Relaxed structures from a DFT study of As on Al's site in InAl7N8 (Cm)

They can include metastable forms and reference structures, such as a clean host or a free molecule. Learned potentials proposed many of the starting structures, and made any amorphous part.

A periodic cell (Al27AsIn4N32, charge +2), relaxed in r2SCAN:
64
Lattice="-5.0701 6.3149 5.4776 5.0701 6.3149 -5.4776 -5.1002 6.3149 -5.4806" pbc="T T T"
Al -0.02 10.988 -8.233
N -0.742 9.472 -7.44
Al -2.61 9.427 -7.276
As -2.517 12.63 -7.299
N -0.661 12.63 -7.3
Al -2.609 15.833 -7.275
N -2.959 6.315 -5.477
N 1.912 6.316 -5.458
N -3.171 9.467 -5.451
In -0.002 9.471 -5.486
N 2.106 9.463 -5.464
N -2.992 12.631 -5.537
N -3.172 15.795 -5.451
Al -0.044 6.315 -5.445
Al -5.124 9.469 -5.447
Al -5.124 15.792 -5.447
Al 2.555 7.879 -4.577
N -0.661 7.785 -4.459
Al -2.544 7.883 -4.521
N -5.756 7.993 -4.476
N -5.754 10.93 -4.464
Al -2.545 11.008 -4.514
N -0.684 11.161 -4.474
N -5.753 14.33 -4.464
Al -2.545 14.254 -4.514
N -5.756 17.267 -4.476
Al -5.091 7.958 -2.756
N -3.197 4.728 -2.704
Al -0.073 4.757 -2.713
N 1.916 4.814 -2.675
N 1.917 7.816 -2.674
N -3.196 7.903 -2.704
Al -0.073 7.873 -2.713
Al -5.109 11.042 -2.721
N -3.192 11.039 -2.729
Al -0.028 11.069 -2.725
Al -5.109 14.219 -2.721
N -3.192 14.223 -2.729
N -5.812 9.474 -1.962
N -0.723 12.63 -1.968
N -0.721 6.315 -1.947
Al -2.507 3.154 -1.824
N -0.579 3.163 -1.817
Al -2.605 6.315 -1.822
Al -2.506 9.478 -1.825
N -0.578 9.468 -1.818
Al -7.587 12.631 -1.835
N -5.669 12.631 -1.817
Al -2.607 12.631 -1.838
N -3.157 6.315 0.024
In -0.05 6.315 0.018
In -5.072 9.475 -0.008
N -2.963 9.483 0.013
In -10.134 12.63 -0.03
Al -5.08 6.315 0.093
Al -2.514 11.067 0.9
Al -2.535 4.725 0.958
N -5.754 7.784 1.004
Al -2.534 7.906 0.957
Al -7.615 11.062 0.957
N -5.731 11.16 1.019
N -3.183 4.745 2.758
Al -5.099 7.877 2.753
N -3.183 7.886 2.757

A periodic cell (Al27AsIn4N32), relaxed in r2SCAN:
64
Lattice="-5.0701 6.3149 5.4776 5.0701 6.3149 -5.4776 -5.1002 6.3149 -5.4806" pbc="T T T"
Al 0.073 11.025 -8.205
N -0.747 9.501 -7.453
As -2.563 12.63 -7.417
Al -2.64 9.472 -7.308
Al -2.641 15.789 -7.307
In -5.098 6.316 -5.476
Al -0.038 6.315 -5.465
N 1.915 6.315 -5.46
N -3.175 9.484 -5.478
In -0.003 9.5 -5.499
N 2.108 9.474 -5.476
N -3.062 12.63 -5.543
N -3.175 15.776 -5.478
Al -5.122 9.454 -5.441
Al -5.122 15.807 -5.441
Al -2.536 7.908 -4.565
N -0.671 7.793 -4.521
Al 2.521 7.895 -4.543
N -5.725 10.919 -4.467
Al -2.557 11.047 -4.546
N -0.677 11.182 -4.473
Al -2.557 14.213 -4.546
N -5.724 14.341 -4.467
N -5.77 7.991 -4.436
N -5.77 17.27 -4.436
N -3.098 4.614 -2.783
N -3.099 8.015 -2.782
N 1.742 4.718 -2.745
Al -0.173 4.752 -2.735
Al -4.997 7.921 -2.727
Al -0.174 7.879 -2.735
N 1.742 7.913 -2.744
Al -5.102 11.027 -2.727
N -3.19 11.059 -2.732
Al -0.02 11.073 -2.725
Al -5.102 14.233 -2.727
N -3.189 14.201 -2.732
N -0.854 6.315 -1.986
N -5.818 9.444 -1.975
N -0.715 12.63 -1.956
Al -2.49 3.121 -1.837
N -0.59 3.128 -1.805
N -4.913 6.315 -1.768
Al -2.849 6.314 -1.822
Al -2.49 9.509 -1.837
N -0.59 9.503 -1.805
Al -7.594 12.63 -1.836
N -5.675 12.63 -1.835
Al -2.602 12.63 -1.838
In -0.113 6.315 -0.053
In -5.073 9.445 -0.021
N -2.962 9.471 0.002
N -8.06 12.63 -0.006
Al -4.963 6.315 0.086
N -3.035 6.315 0.155
Al -7.605 11.037 0.913
Al -2.55 11.051 0.934
Al -2.496 4.718 0.981
N -5.747 7.763 1.005
Al -2.495 7.912 0.98
N -5.74 11.153 0.957
N -3.174 4.742 2.771
Al -5.09 7.872 2.753
N -3.174 7.889 2.771

A periodic cell (Al27AsIn4N32, charge -2), relaxed in r2SCAN:
64
Lattice="-5.0701 6.3149 5.4776 5.0701 6.3149 -5.4776 -5.1002 6.3149 -5.4806" pbc="T T T"
Al 0.009 11.014 -8.196
Al -2.676 9.452 -7.356
N -0.76 9.475 -7.449
Al -2.587 15.706 -7.281
As -2.304 13.112 -7.159
Al -0.051 6.301 -5.461
In 5.026 6.313 -5.455
N -3.193 9.47 -5.479
In -0.018 9.483 -5.497
N 2.088 9.477 -5.484
N -3.212 15.794 -5.455
N -3.084 12.634 -5.365
Al -2.572 7.893 -4.578
Al -2.539 14.226 -4.552
N -0.72 7.779 -4.542
Al 2.478 7.886 -4.532
N -5.737 10.923 -4.465
Al -2.561 11.041 -4.546
N -0.67 11.168 -4.46
N -5.737 14.315 -4.473
N -5.799 7.99 -4.405
N -5.785 17.249 -4.444
N 1.637 4.348 -2.955
N 1.66 8.073 -2.862
N -3.141 4.606 -2.777
Al -0.113 4.694 -2.768
Al -0.171 7.868 -2.764
N -3.131 7.983 -2.792
Al -5.041 7.935 -2.676
Al -0.001 11.045 -2.708
Al -5.08 11.059 -2.737
N -3.179 11.05 -2.735
Al -5.107 14.226 -2.734
N -3.197 14.206 -2.715
N -0.845 6.283 -2.014
N -5.748 9.524 -1.964
N -0.717 12.613 -1.952
Al -2.506 9.484 -1.86
Al -2.514 3.118 -1.831
N -0.64 3.095 -1.768
Al -2.846 6.29 -1.831
N -0.621 9.486 -1.813
Al -7.596 12.588 -1.82
N -5.671 12.634 -1.831
Al -2.604 12.624 -1.841
N -4.943 6.285 -1.748
In -0.079 6.296 -0.09
N -2.944 9.417 -0.058
Al -0.044 3.135 0.048
In -5.047 9.464 0.014
Al -0.046 9.474 0.031
N -8.106 12.621 -0.001
N -3.169 12.609 0.011
Al -4.965 6.316 0.113
N -3.041 6.291 0.145
Al -7.65 11.035 0.919
N -5.808 11.16 0.941
Al -2.506 4.699 1.002
N -5.716 7.775 1.042
Al -2.508 7.895 0.986
Al -2.581 10.995 0.97
N -3.158 4.718 2.797
N -3.162 7.794 2.787
Al -5.067 7.874 2.782

A periodic cell (Al27AsIn4N32, charge -4), relaxed in r2SCAN:
64
Lattice="-5.0701 6.3149 5.4776 5.0701 6.3149 -5.4776 -5.1002 6.3149 -5.4806" pbc="T T T"
In -0.053 12.642 -10.931
Al -0.117 11.073 -8.137
As -2.848 11.846 -7.533
N -0.709 9.421 -7.428
Al -2.619 9.46 -7.308
Al -2.626 15.806 -7.293
N -3.017 6.306 -5.452
N 1.921 6.304 -5.467
In 0.031 9.487 -5.474
N 2.127 9.511 -5.465
Al -0.024 6.317 -5.435
N -3.186 9.425 -5.423
Al -5.122 9.476 -5.412
Al -5.113 15.769 -5.44
N -3.164 15.808 -5.43
N -2.986 12.715 -5.115
Al -2.537 11.068 -4.551
N -0.688 7.787 -4.511
Al -2.548 7.882 -4.541
Al 2.506 7.905 -4.453
N -5.719 10.958 -4.453
N -5.715 14.299 -4.465
N -5.746 17.237 -4.466
N -5.776 8.007 -4.42
N -0.643 11.162 -4.437
Al -2.512 14.274 -4.44
N 1.566 3.96 -3.255
N 1.714 8.262 -2.873
N -3.163 7.99 -2.799
N -3.205 4.658 -2.734
Al -0.051 4.776 -2.706
Al -5.068 7.943 -2.684
Al -0.057 7.896 -2.733
Al -5.07 11.032 -2.719
N -3.17 11.028 -2.695
Al 0.026 11.073 -2.702
Al -5.067 14.212 -2.73
N -3.17 14.266 -2.633
N -0.921 6.365 -1.981
N -5.79 9.495 -1.914
Al -2.471 9.464 -1.895
N -0.702 12.648 -1.95
Al -2.504 3.188 -1.79
Al -2.889 6.339 -1.793
N -0.591 9.523 -1.799
Al -7.556 12.608 -1.78
N -5.636 12.618 -1.804
Al -2.594 12.639 -1.847
N -0.617 3.149 -1.744
N -5.047 6.375 -1.729
In 0.11 6.304 -0.141
N -2.895 9.369 -0.132
Al -5.057 6.353 0.11
In -4.984 9.524 0.059
N -3.105 6.309 0.163
Al -2.521 10.973 0.877
Al -2.493 4.745 1.007
Al -2.49 7.891 0.997
Al -7.649 11.059 0.978
N -5.803 11.204 0.992
N -5.689 7.848 1.074
N -3.138 4.802 2.815
N -3.121 7.773 2.832
Al -5.018 7.927 2.802

A periodic cell (Al27AsIn4N32, charge -3, atomic moments summing to 0.6 μB), relaxed in r2SCAN:
64
Lattice="-5.0701 6.3149 5.4776 5.0701 6.3149 -5.4776 -5.1002 6.3149 -5.4806" pbc="T T T"
In -0.041 12.642 -10.933
Al -0.066 11.071 -8.156
As -2.9 12.025 -7.455
N -0.725 9.454 -7.432
Al -2.616 9.415 -7.328
Al -2.624 15.782 -7.292
N -3.006 6.313 -5.461
N 1.927 6.296 -5.45
N -3.17 9.464 -5.457
In 0.022 9.495 -5.478
N 2.121 9.504 -5.463
Al -0.024 6.316 -5.439
Al -5.118 9.48 -5.421
Al -5.107 15.773 -5.435
N -3.163 15.797 -5.435
N -2.999 12.691 -5.116
Al -2.54 7.897 -4.552
N -0.679 7.791 -4.513
Al 2.517 7.91 -4.481
N -5.721 10.953 -4.453
Al -2.535 11.066 -4.498
N -5.719 14.306 -4.461
N -5.749 17.247 -4.461
N -5.768 8.009 -4.433
N -0.646 11.162 -4.434
Al -2.519 14.262 -4.441
N 1.635 4.105 -3.157
N -3.159 8.004 -2.809
N 1.748 8.152 -2.842
N -3.188 4.649 -2.746
Al -0.072 4.78 -2.704
Al -5.059 7.941 -2.697
Al -0.074 7.879 -2.73
Al -5.077 11.031 -2.717
N -3.174 11.027 -2.673
Al 0.019 11.07 -2.7
Al -5.074 14.223 -2.726
N -3.176 14.26 -2.632
N -0.941 6.36 -1.983
N -5.796 9.485 -1.927
Al -2.473 9.459 -1.879
N -0.705 12.641 -1.945
N -0.608 3.148 -1.757
Al -2.499 3.182 -1.794
Al -2.895 6.338 -1.805
N -0.583 9.509 -1.798
Al -7.565 12.599 -1.795
N -5.644 12.625 -1.81
Al -2.597 12.638 -1.832
N -5.024 6.368 -1.741
In 0.07 6.308 -0.123
N -2.916 9.37 -0.106
In -5.012 9.506 0.038
Al -5.049 6.343 0.104
N -3.1 6.301 0.158
Al -2.514 10.956 0.856
Al -2.494 4.738 1.001
Al -2.49 7.874 0.984
Al -7.637 11.056 0.966
N -5.787 11.194 0.988
N -5.698 7.834 1.064
N -3.145 4.771 2.809
N -3.137 7.78 2.81
Al -5.041 7.909 2.794

A periodic cell (Al27AsIn4N32, charge -1, atomic moments summing to 0.6 μB), relaxed in r2SCAN:
64
Lattice="-5.0701 6.3149 5.4776 5.0701 6.3149 -5.4776 -5.1002 6.3149 -5.4806" pbc="T T T"
Al 0.061 11.025 -8.216
As -2.478 12.63 -7.736
N -0.751 9.505 -7.452
Al -2.646 9.48 -7.307
Al -2.646 15.78 -7.307
Al -0.041 6.315 -5.469
In 5.062 6.315 -5.475
N -3.17 9.488 -5.469
In 0.005 9.49 -5.497
N 2.114 9.483 -5.475
N -3.17 15.772 -5.469
Al -5.113 9.481 -5.446
Al -5.113 15.779 -5.446
N -3.052 12.63 -5.276
Al -2.548 7.908 -4.565
N -0.688 7.786 -4.525
Al 2.54 7.884 -4.546
N -5.743 8.015 -4.464
N -5.738 10.932 -4.466
Al -2.555 11.057 -4.502
N -0.662 11.16 -4.455
Al -2.555 14.203 -4.502
N -5.738 14.328 -4.467
N -5.743 17.245 -4.464
N -3.107 4.632 -2.774
N 1.719 4.636 -2.816
N -3.107 7.998 -2.774
N 1.719 7.994 -2.816
Al -0.166 4.749 -2.742
Al -5.009 7.92 -2.738
Al -0.166 7.881 -2.742
Al -5.105 11.025 -2.73
N -3.196 11.026 -2.684
Al -0.014 11.067 -2.717
Al -5.105 14.235 -2.73
N -3.196 14.234 -2.684
N -0.837 6.315 -1.972
N -5.821 9.44 -1.975
N -0.722 12.63 -1.961
Al -2.492 3.137 -1.82
N -0.594 3.134 -1.803
N -4.98 6.315 -1.77
Al -2.84 6.315 -1.809
Al -2.492 9.494 -1.82
N -0.594 9.496 -1.803
Al -7.596 12.63 -1.83
N -5.679 12.63 -1.835
Al -2.617 12.63 -1.845
In 0.001 6.315 -0.054
In -5.065 9.455 -0.02
N -2.956 9.462 0.003
N -8.07 12.63 -0.005
N -3.168 12.63 -0.006
Al -5.018 6.315 0.087
N -3.072 6.315 0.146
Al -7.618 11.038 0.913
Al -2.531 11.061 0.932
Al -2.5 4.729 0.979
N -5.732 7.786 1.023
Al -2.5 7.901 0.979
N -5.758 11.159 0.953
N -3.171 4.75 2.782
Al -5.084 7.878 2.761
N -3.171 7.881 2.782

A periodic cell (Al27AsIn4N32, charge +1, atomic moments summing to 0.7 μB), relaxed in r2SCAN:
64
Lattice="-5.0701 6.3149 5.4776 5.0701 6.3149 -5.4776 -5.1002 6.3149 -5.4806" pbc="T T T"
Al -0.006 11.002 -8.209
N -0.743 9.475 -7.434
Al -2.624 9.42 -7.291
As -2.502 12.631 -7.333
N -0.513 12.63 -7.253
Al -2.624 15.843 -7.291
N -2.983 6.316 -5.474
N -3.174 9.469 -5.451
In -0.002 9.477 -5.48
N 2.107 9.481 -5.477
N -2.985 12.631 -5.49
N -3.175 15.793 -5.451
Al -0.044 6.316 -5.438
N 1.911 6.316 -5.441
Al -5.128 9.466 -5.438
Al -5.128 15.795 -5.438
Al 2.535 7.907 -4.552
N -0.682 7.787 -4.473
Al -2.555 7.887 -4.527
N -5.764 7.997 -4.453
N -5.748 10.935 -4.462
Al -2.545 11.021 -4.509
N -0.677 11.164 -4.461
Al -2.545 14.242 -4.509
N -5.748 14.326 -4.461
N -5.764 17.264 -4.452
N -3.178 4.719 -2.713
Al -0.078 4.733 -2.724
N 1.841 4.66 -2.74
Al -5.076 7.945 -2.732
N -3.179 7.914 -2.713
Al -0.079 7.901 -2.726
N 1.839 7.977 -2.742
Al -5.109 11.039 -2.717
N -3.197 11.038 -2.717
Al -0.025 11.072 -2.713
Al -5.109 14.222 -2.717
N -3.197 14.224 -2.717
N -0.716 6.317 -1.967
N -5.813 9.472 -1.956
N -0.73 12.631 -1.958
N -0.596 3.147 -1.804
Al -2.509 3.152 -1.825
Al -2.609 6.316 -1.823
Al -2.51 9.481 -1.824
N -0.598 9.486 -1.802
Al -7.589 12.631 -1.825
N -5.668 12.631 -1.811
Al -2.614 12.631 -1.826
N -3.127 6.316 0.038
In -0.032 6.317 -0.002
In -5.073 9.47 -0.002
N -2.963 9.467 0.003
In -10.162 12.629 -0.01
Al -5.055 6.315 0.099
Al -2.535 11.041 0.926
Al -2.528 4.73 0.963
N -5.747 7.782 1.017
Al -2.527 7.902 0.964
Al -7.624 11.06 0.95
N -5.751 11.161 1.006
N -3.18 4.771 2.763
Al -5.095 7.875 2.764
N -3.18 7.862 2.764

A periodic cell (Al27AsIn4N32, charge +2), relaxed in r2SCAN:
64
Lattice="-5.0701 6.3149 5.4776 5.0701 6.3149 -5.4776 -5.1002 6.3149 -5.4806" pbc="T T T"
Al -0.04 11.033 -8.2
Al -2.608 9.46 -7.355
N -0.736 9.466 -7.436
Al -2.517 12.625 -7.303
N -0.59 12.632 -7.294
Al -2.621 15.793 -7.303
In 0.027 9.506 -5.509
N 2.12 9.469 -5.459
In -5.09 12.632 -5.486
N -2.977 12.617 -5.475
N -3.169 15.805 -5.453
N 1.907 6.323 -5.439
N -2.997 6.37 -5.436
N -3.15 9.408 -5.414
Al -0.039 12.638 -5.437
Al -5.12 15.783 -5.435
N -0.725 7.801 -4.468
As -2.547 7.888 -4.522
Al 2.536 7.893 -4.513
N -5.756 7.992 -4.47
N -5.75 10.942 -4.467
Al -2.526 11.094 -4.485
N -0.66 11.155 -4.462
Al -2.554 14.208 -4.524
N -5.758 14.316 -4.468
N -5.762 17.247 -4.461
N -3.173 7.907 -2.78
N -3.194 4.712 -2.707
N 1.893 4.745 -2.698
Al -0.021 4.755 -2.719
Al -5.16 7.905 -2.726
Al -0.012 7.886 -2.677
N 1.886 7.877 -2.716
Al -5.109 11.033 -2.722
N -3.192 11.037 -2.71
Al -0.009 11.074 -2.72
Al -5.099 14.225 -2.731
N -3.191 14.228 -2.715
N -0.725 6.322 -1.97
N -5.801 9.47 -1.965
N -0.725 12.63 -1.971
Al -7.575 12.648 -1.866
Al -2.502 3.145 -1.826
N -0.577 3.16 -1.81
Al -2.594 6.265 -1.803
Al -2.482 9.527 -1.805
N -0.582 9.479 -1.815
N -5.673 12.634 -1.807
Al -2.616 12.643 -1.827
Al -0.092 3.15 0.038
N -3.156 6.32 0.02
In -5.088 9.471 -0.002
N -2.974 9.467 -0.003
Al -5.088 12.599 0.014
In -0.054 12.613 -0.016
Al -2.533 7.894 0.947
Al -2.53 4.744 0.965
N -5.748 7.785 1.013
Al -7.614 11.019 0.988
Al -2.545 11.042 0.962
N -5.75 11.177 1.013
Al -5.096 7.879 2.75
N -3.167 4.77 2.785
N -3.178 7.875 2.762

A periodic cell (Al27AsIn4N32), relaxed in r2SCAN:
64
Lattice="-5.0701 6.3149 5.4776 5.0701 6.3149 -5.4776 -5.1002 6.3149 -5.4806" pbc="T T T"
Al -0.044 11.037 -8.201
N -0.762 9.476 -7.437
Al -2.668 9.568 -7.358
Al -2.524 12.643 -7.315
N -0.606 12.628 -7.301
Al -2.616 15.8 -7.293
N -3.41 9.971 -5.731
N 1.945 6.324 -5.485
In -0.04 9.453 -5.48
N 2.074 9.472 -5.463
In -5.059 12.6 -5.459
N -2.963 12.747 -5.487
Al -0.06 12.629 -5.441
Al -5.123 15.784 -5.44
N -3.175 15.8 -5.448
Al -2.585 11.134 -4.582
As -2.487 7.87 -4.503
Al 2.548 7.905 -4.53
N -5.727 8.041 -4.486
N -0.694 11.148 -4.469
N -5.762 14.314 -4.471
Al -2.543 14.252 -4.516
N -5.735 17.268 -4.481
N -0.565 7.685 -4.421
N -5.84 10.972 -4.434
N 1.902 4.823 -2.818
N -3.201 4.71 -2.701
Al -0.007 4.747 -2.722
Al 0.024 7.849 -2.661
Al -5.121 7.906 -2.725
N 1.92 7.899 -2.72
Al -5.116 11.027 -2.733
N -3.194 11.028 -2.738
Al -0.037 11.068 -2.723
Al -5.125 14.229 -2.726
N -3.213 14.228 -2.72
N -3.186 7.839 -2.605
N -5.798 9.469 -1.954
N -0.721 12.632 -1.963
N -0.651 3.154 -1.859
N -0.712 6.295 -1.929
Al -2.611 12.635 -1.855
Al -2.538 3.146 -1.825
Al -2.594 6.254 -1.758
Al -2.494 9.479 -1.826
N -0.579 9.46 -1.823
Al -7.584 12.641 -1.839
N -5.67 12.627 -1.809
In 0.007 0.025 -0.012
Al -0.075 3.251 -0.011
In -5.054 9.454 -0.005
N -2.948 9.478 -0.003
N -8.028 12.554 0.031
Al -5.054 12.561 0.016
N -3.184 6.308 0.06
Al -2.51 11.07 0.913
Al -2.586 4.74 0.982
N -5.737 7.786 1.017
Al -2.537 7.895 0.958
Al -7.6 10.997 0.99
N -5.732 11.136 1.008
N -3.199 4.763 2.796
Al -5.099 7.888 2.758
N -3.179 7.897 2.78

A periodic cell (Al27AsIn4N32, charge -2), relaxed in r2SCAN:
64
Lattice="-5.0701 6.3149 5.4776 5.0701 6.3149 -5.4776 -5.1002 6.3149 -5.4806" pbc="T T T"
Al -0.034 11.034 -8.194
N -0.772 9.468 -7.455
Al -2.663 9.542 -7.375
Al -2.52 12.63 -7.264
N -0.619 12.595 -7.27
Al -2.618 15.803 -7.26
N -3.36 9.87 -5.677
In -0.174 9.409 -5.453
N 2.018 9.528 -5.527
In -5.089 12.595 -5.477
In -5.096 6.418 -5.431
Al -0.035 12.614 -5.437
N -2.99 12.689 -5.439
Al -5.109 15.795 -5.43
N -3.174 15.771 -5.415
As -2.908 8.05 -4.573
Al 2.18 7.866 -4.515
Al -2.57 11.109 -4.544
N -0.698 11.161 -4.456
Al -2.548 14.228 -4.512
N -5.752 14.31 -4.47
N -5.718 17.269 -4.464
N 0.168 7.694 -4.447
N -6.039 8.018 -4.44
N -5.812 10.944 -4.449
N 1.885 4.814 -2.781
N -3.196 4.734 -2.72
Al -0.031 4.762 -2.732
Al -5.215 7.916 -2.738
Al 0.056 7.859 -2.664
Al -5.111 11.03 -2.735
N -3.191 11.011 -2.742
Al -0.021 11.058 -2.716
Al -5.108 14.22 -2.723
N -3.196 14.219 -2.714
N 1.947 7.883 -2.532
N -3.332 7.924 -2.416
N -0.692 12.628 -1.962
N -0.75 6.315 -1.948
N -5.817 9.509 -1.932
Al -7.585 12.59 -1.876
Al -2.573 12.605 -1.856
N -0.631 3.149 -1.848
Al -2.544 3.164 -1.819
Al -2.637 6.314 -1.785
Al -2.504 9.468 -1.793
N -0.588 9.466 -1.805
N -5.661 12.626 -1.842
N -8.056 12.4 -0.139
N -3.083 12.487 -0.085
Al -0.123 3.135 0.045
In -5.031 9.452 -0.009
Al -5.018 12.549 -0.002
N -3.166 6.302 0.07
N -2.931 9.469 0.05
Al -2.582 4.696 0.941
Al -2.485 11.059 0.93
N -5.737 7.777 1.008
Al -2.528 7.882 0.96
Al -7.608 11.022 0.951
N -5.736 11.133 1.006
N -3.196 4.716 2.735
Al -5.098 7.875 2.756
N -3.179 7.885 2.766

A periodic cell (Al27AsIn4N32, charge -4), relaxed in r2SCAN:
64
Lattice="-5.0701 6.3149 5.4776 5.0701 6.3149 -5.4776 -5.1002 6.3149 -5.4806" pbc="T T T"
Al -0.011 11.052 -8.203
N -0.723 9.494 -7.503
Al -2.645 9.492 -7.323
Al -2.517 12.611 -7.235
N -0.631 12.572 -7.249
Al -2.616 15.823 -7.219
N -3.483 10.271 -5.793
In -0.249 9.363 -5.451
N 2.002 9.511 -5.49
In -5.033 12.535 -5.456
In -4.993 6.469 -5.421
Al -0.011 12.616 -5.434
N -2.951 12.786 -5.406
Al -5.108 15.799 -5.424
N -3.173 15.777 -5.385
As -2.844 8.299 -5.192
Al 2.196 7.865 -4.483
Al -2.558 11.171 -4.522
N -5.723 14.289 -4.484
Al -2.516 14.276 -4.482
N -5.679 17.301 -4.48
N 0.16 7.672 -4.406
N -5.988 8.017 -4.387
N -5.836 10.928 -4.41
N -0.68 11.168 -4.445
N 1.922 4.817 -2.815
N -3.172 4.722 -2.688
Al 0.018 4.744 -2.704
Al -5.186 7.917 -2.673
Al -5.115 11.034 -2.715
N -3.189 11.036 -2.723
Al -0.009 11.059 -2.704
Al -5.091 14.231 -2.728
N -3.175 14.227 -2.692
Al 0.067 7.847 -2.633
N 1.961 7.892 -2.503
N -3.408 7.893 -2.236
N -0.728 6.297 -1.92
N -5.826 9.53 -1.894
N -0.676 12.631 -1.947
N -0.632 3.134 -1.835
Al -2.537 3.163 -1.777
Al -2.635 6.324 -1.771
Al -2.52 9.43 -1.838
N -0.583 9.461 -1.81
N -5.645 12.642 -1.829
Al -2.554 12.614 -1.835
Al -7.581 12.659 -1.827
N -8.009 12.325 -0.102
N -3.071 12.509 -0.071
In -4.958 9.439 -0.008
N -2.866 9.496 0.045
Al -5.02 12.542 0.023
Al -0.062 3.135 0.061
N -3.148 6.263 0.094
Al -2.499 7.872 0.917
Al -2.442 11.077 0.927
Al -2.591 4.684 0.979
N -5.712 7.789 1.014
Al -7.573 11.003 0.996
N -5.697 11.101 1.031
N -3.178 7.879 2.665
N -3.194 4.731 2.772
Al -5.07 7.877 2.76

A periodic cell (Al27AsIn4N32, charge -3, atomic moments summing to 0.6 μB), relaxed in r2SCAN:
64
Lattice="-5.0701 6.3149 5.4776 5.0701 6.3149 -5.4776 -5.1002 6.3149 -5.4806" pbc="T T T"
Al -0.012 11.05 -8.192
N -0.739 9.49 -7.475
Al -2.637 9.548 -7.366
N -0.617 12.588 -7.251
Al -2.51 12.634 -7.246
Al -2.607 15.818 -7.231
N -3.42 10.126 -5.758
N 2.012 9.518 -5.501
In -5.058 12.572 -5.456
In -5.031 6.444 -5.423
In -0.217 9.37 -5.439
Al -0.014 12.615 -5.428
N -2.968 12.753 -5.419
Al -5.101 15.8 -5.422
N -3.166 15.776 -5.393
As -2.865 8.234 -5.026
Al 2.197 7.869 -4.489
Al -2.553 11.168 -4.526
N -5.732 14.305 -4.466
Al -2.524 14.259 -4.49
N -5.691 17.288 -4.466
N 0.168 7.676 -4.408
N -5.994 8.02 -4.403
N -5.819 10.94 -4.422
N -0.682 11.163 -4.446
N 1.911 4.831 -2.802
N -3.176 4.728 -2.695
Al -0.001 4.761 -2.713
Al -5.179 7.922 -2.696
Al -5.103 11.035 -2.719
N -3.181 11.029 -2.73
Al -0.008 11.058 -2.705
Al -5.091 14.23 -2.716
N -3.178 14.226 -2.697
Al 0.071 7.855 -2.633
N 1.964 7.897 -2.512
N -3.356 7.905 -2.342
N -0.676 12.631 -1.95
N -0.729 6.307 -1.921
N -5.81 9.524 -1.905
Al -7.574 12.611 -1.852
N -0.624 3.144 -1.835
Al -2.535 3.164 -1.79
Al -2.628 6.327 -1.78
Al -2.511 9.442 -1.817
N -0.581 9.466 -1.8
N -5.646 12.637 -1.828
Al -2.555 12.614 -1.841
N -8.03 12.342 -0.125
N -3.068 12.505 -0.074
In -4.988 9.45 0.001
Al -5.011 12.548 0.02
Al -0.087 3.142 0.057
N -3.151 6.289 0.089
N -2.893 9.483 0.053
Al -2.507 7.881 0.949
Al -2.454 11.073 0.927
Al -2.582 4.691 0.964
N -5.714 7.784 1.019
Al -7.584 11.013 0.984
N -5.711 11.118 1.025
N -3.168 7.892 2.74
N -3.189 4.724 2.755
Al -5.078 7.879 2.766

A periodic cell (Al27AsIn4N32, charge -1, atomic moments summing to 0.6 μB), relaxed in r2SCAN:
64
Lattice="-5.0701 6.3149 5.4776 5.0701 6.3149 -5.4776 -5.1002 6.3149 -5.4806" pbc="T T T"
Al -0.049 11.035 -8.211
Al -2.668 9.535 -7.379
N -0.759 9.47 -7.444
Al 2.531 9.458 -7.322
Al -2.531 12.619 -7.301
N -0.624 12.609 -7.293
Al -2.634 15.799 -7.292
N -3.404 9.884 -5.735
In -5.009 6.354 -5.489
In -0.023 9.46 -5.484
N 2.093 9.462 -5.482
In -5.063 12.599 -5.466
N -2.966 12.685 -5.469
Al -0.051 12.622 -5.446
Al -5.118 15.793 -5.435
N -3.178 15.76 -5.445
Al -2.569 11.052 -4.555
Al 2.534 7.884 -4.535
N -5.745 8.026 -4.476
N -5.824 10.956 -4.45
N -0.677 11.156 -4.474
Al -2.546 14.22 -4.526
N -5.762 14.313 -4.48
N -5.741 17.281 -4.484
N -0.514 7.713 -4.434
As -2.465 8.197 -4.308
N 1.894 4.808 -2.81
N -3.205 4.708 -2.714
Al -0.016 4.745 -2.737
Al -5.153 7.9 -2.703
Al 0.033 7.858 -2.675
N 1.93 7.879 -2.708
Al -5.123 11.03 -2.735
N -3.212 11.043 -2.722
Al -0.031 11.066 -2.724
Al -5.122 14.223 -2.736
N -3.21 14.223 -2.728
N -3.27 7.862 -2.453
N -5.821 9.48 -1.952
N -0.727 12.63 -1.959
N -0.651 3.147 -1.871
N -0.718 6.3 -1.942
Al -7.593 12.618 -1.864
Al -2.608 6.259 -1.771
Al -2.486 9.486 -1.837
N -0.563 9.463 -1.808
N -5.671 12.629 -1.841
Al -2.614 12.633 -1.843
N -8.031 12.445 -0.102
Al -0.093 3.218 -0.02
In -5.042 9.457 -0.016
N -2.938 9.491 0.005
Al -5.112 12.575 0.008
N -3.152 12.633 -0.01
N -3.176 6.294 0.055
Al -2.536 7.894 0.939
Al -7.613 11.015 0.948
Al -2.513 11.081 0.91
Al -2.575 4.725 0.962
N -5.737 7.78 1
N -5.737 11.126 1.003
N -3.2 4.733 2.745
Al -5.103 7.874 2.745
N -3.186 7.886 2.745
